Relaxed point defects in TiSnO4 (P-421m)

Each is one defect in a periodic cell, named by the atoms that it adds and removes. Nearby atoms may have rearranged, and its site needn't be the most stable one. Unless it was free, the lattice is the bulk crystal's, which may come from another functional.

Nb in place of one Ti atom (NbO160Sn40Ti39, charge +1), loosely relaxed in r2SCAN:
240
Lattice="14.0153 4.6718 0 -4.6718 14.0153 0 4.6718 9.3435 12.3784" pbc="T T T"
Nb 0.003 2.338 0.701
Ti 4.674 2.339 0.728
O 6.074 3.74 0.697
O 1.42 3.758 0.71
O -1.404 5.593 0.699
O 3.275 5.612 0.695
O 7.94 5.605 0.697
O 12.596 5.587 0.71
Ti 0.001 7.01 0.728
Ti 4.692 7.02 0.728
Ti 9.34 7.005 0.728
O 1.405 8.406 0.697
O 6.084 8.416 0.697
O 10.756 8.413 0.698
O -1.397 10.271 0.697
O 3.269 10.271 0.697
O 7.942 10.285 0.697
Ti 0.025 11.65 0.742
Ti 4.67 11.68 0.728
Ti 9.318 11.71 0.742
O -3.269 13.094 0.698
O 1.402 13.076 0.697
O 6.073 13.089 0.697
O 10.741 13.09 0.698
O -1.414 14.947 0.698
O 3.26 14.945 0.697
O 7.937 14.954 0.697
Ti 4.653 16.342 0.729
Ti 9.34 16.348 0.729
O 6.07 17.75 0.695
O 3.777 3.235 2.255
Sn 2.358 4.697 2.312
Sn 7.008 4.673 2.302
O 0.896 6.115 2.256
O 5.568 6.114 2.255
O 10.238 6.109 2.255
O -0.896 7.897 2.252
O 3.786 7.897 2.256
O 8.456 7.903 2.252
O 13.111 7.91 2.289
Sn 2.345 9.332 2.301
Sn 7.015 9.349 2.302
Sn 11.657 9.366 2.306
O 0.902 10.775 2.261
O 5.569 10.786 2.251
O 10.225 10.804 2.258
O -0.881 12.556 2.257
O 3.774 12.573 2.252
O 8.442 12.585 2.261
Sn -2.314 13.993 2.305
Sn 2.329 14.013 2.303
Sn 6.998 14.027 2.301
Sn 11.68 14.016 2.302
O 0.888 15.457 2.251
O 5.558 15.463 2.256
O 10.239 15.462 2.252
O 3.776 17.247 2.255
O 8.447 17.244 2.257
Sn 6.987 18.665 2.313
O 10.248 20.121 2.289
O 1.441 3.78 3.924
O 3.237 5.573 3.94
O 7.903 5.567 3.929
Sn 4.681 7.01 3.891
Sn 9.347 7.005 3.887
O 1.443 8.446 3.93
O 6.122 8.45 3.929
O 10.781 8.454 3.93
O 3.233 10.233 3.928
O 7.906 10.241 3.931
O 12.57 10.241 3.93
Sn 0.004 11.671 3.895
Sn 4.672 11.679 3.879
Sn 9.341 11.689 3.896
Sn 14.014 11.677 3.889
O 1.439 13.119 3.931
O 6.112 13.125 3.929
O 10.783 13.127 3.93
O -1.436 14.904 3.929
O 3.223 14.91 3.929
O 7.901 14.912 3.93
O 12.578 14.904 3.93
Sn -0.003 16.354 3.887
Sn 4.663 16.35 3.891
Sn 9.345 16.352 3.889
O 1.441 17.793 3.93
O 6.108 17.787 3.941
O 10.79 17.789 3.93
O 7.904 19.58 3.925
Sn 9.344 21.025 3.933
Ti 2.333 4.67 5.466
O 5.608 6.076 5.493
O 3.745 7.941 5.491
O 8.414 7.937 5.487
O 13.078 7.943 5.507
Ti 2.339 9.336 5.459
Ti 7.016 9.34 5.462
Ti 11.675 9.349 5.465
O 0.936 10.743 5.493
O 5.607 10.747 5.481
O 14.945 10.746 5.491
O 10.276 10.752 5.493
O 3.737 12.61 5.48
O 8.41 12.615 5.495
O 13.084 12.612 5.49
Ti 2.33 14.017 5.462
Ti 7.008 14.019 5.459
Ti 11.681 14.014 5.463
O 0.931 15.422 5.487
O 5.6 15.417 5.49
O 10.277 15.417 5.49
O -0.936 17.283 5.49
O 3.738 17.282 5.494
O 8.415 17.284 5.491
O 13.084 17.277 5.494
Ti 2.337 18.686 5.46
Ti 7.012 18.686 5.466
Ti 11.687 18.679 5.464
O 5.608 20.09 5.49
O 10.282 20.086 5.505
O 3.266 5.606 6.885
Ti 4.677 7.006 6.917
O 6.08 8.409 6.885
O 10.742 8.414 6.887
O 3.272 10.276 6.879
O 7.945 10.274 6.885
O 12.608 10.279 6.89
Ti 4.671 11.678 6.89
Ti 9.345 11.681 6.92
Ti 14.017 11.681 6.915
O 1.399 13.084 6.885
O 6.071 13.081 6.878
O 10.747 13.084 6.889
O 15.423 13.081 6.89
O 3.265 14.948 6.885
O 7.937 14.948 6.89
O 12.613 14.946 6.889
Ti 4.67 16.349 6.918
Ti 9.346 16.347 6.915
Ti 14.018 16.346 6.92
Ti 0.003 16.354 6.912
O 1.404 17.756 6.887
O 6.078 17.751 6.885
O 10.752 17.751 6.889
O 3.269 19.617 6.887
O 7.942 19.615 6.891
O 12.618 19.615 6.886
Ti 4.671 21.019 6.912
Ti 9.345 21.02 6.932
O 10.746 22.428 6.89
O 3.78 7.904 8.449
O 5.575 10.779 8.424
O 14.906 10.785 8.45
O 3.769 12.58 8.423
O 8.446 12.576 8.45
O 13.121 12.575 8.448
O 0.891 15.463 8.448
O 5.564 15.454 8.45
O 10.24 15.456 8.449
O 3.778 17.244 8.448
O 8.454 17.245 8.448
O 13.125 17.242 8.45
O 0.895 20.129 8.449
O 5.571 20.123 8.441
O 3.781 21.911 8.447
O 13.116 21.922 8.441
Sn 7.014 9.339 8.484
Sn 11.673 9.343 8.488
Sn 2.347 9.35 8.48
O 10.235 10.788 8.451
Sn 2.33 14.02 8.485
Sn 6.997 14.007 8.478
Sn 11.68 14.015 8.49
O 14.913 15.454 8.451
Sn 2.337 18.687 8.489
Sn 7.008 18.68 8.491
Sn 11.688 18.687 8.488
O 10.241 20.129 8.452
O 8.447 21.916 8.45
Sn 11.679 23.364 8.491
Sn 4.672 11.681 10.015
O 6.122 8.444 10.121
O 3.235 10.241 10.121
O 7.908 10.229 10.122
Sn 9.34 11.682 10.079
Sn 13.999 11.67 10.074
O 6.109 13.12 10.121
O 10.785 13.122 10.123
O 15.452 13.115 10.112
O 3.221 14.914 10.121
O 7.908 14.917 10.109
O 12.574 14.909 10.123
Sn 4.67 16.35 10.078
Sn 14.017 16.35 10.079
Sn 9.36 16.363 10.072
O 1.44 17.798 10.123
O 6.114 17.789 10.123
O 10.797 17.8 10.122
O 15.45 17.802 10.122
O 3.232 19.577 10.123
O 7.903 19.578 10.122
O 12.577 19.586 10.12
Sn 0 21.024 10.077
Sn 4.682 21.008 10.068
Sn 9.342 21.023 10.081
Sn 14.005 21.04 10.068
O 6.11 22.461 10.121
O 10.783 22.467 10.123
O 7.891 24.248 10.122
O 12.572 24.257 10.123
O 5.615 10.737 11.641
O 3.728 12.622 11.641
Ti 11.679 14.016 11.648
Ti 16.31 13.971 11.622
Ti 7.055 14.066 11.62
Ti 2.335 18.688 11.649
Ti 7.016 18.681 11.648
Ti 11.685 18.697 11.647
Ti 16.29 18.748 11.645
Ti 2.398 23.296 11.644
Ti 7.001 23.352 11.647
Ti 11.669 23.366 11.648
O 8.406 12.62 11.679
O 13.08 12.611 11.677
O 5.609 15.415 11.679
O 10.279 15.422 11.677
O 14.953 15.412 11.68
O 3.737 17.279 11.683
O 8.42 17.282 11.677
O 13.088 17.285 11.683
O 0.933 20.096 11.683
O 5.608 20.085 11.679
O 10.278 20.093 11.681
O 14.935 20.109 11.679
O 3.752 21.937 11.678
O 8.407 21.954 11.681
O 13.079 21.963 11.679
O 5.597 24.762 11.683
O 10.267 24.765 11.678
O 13.078 26.632 11.678
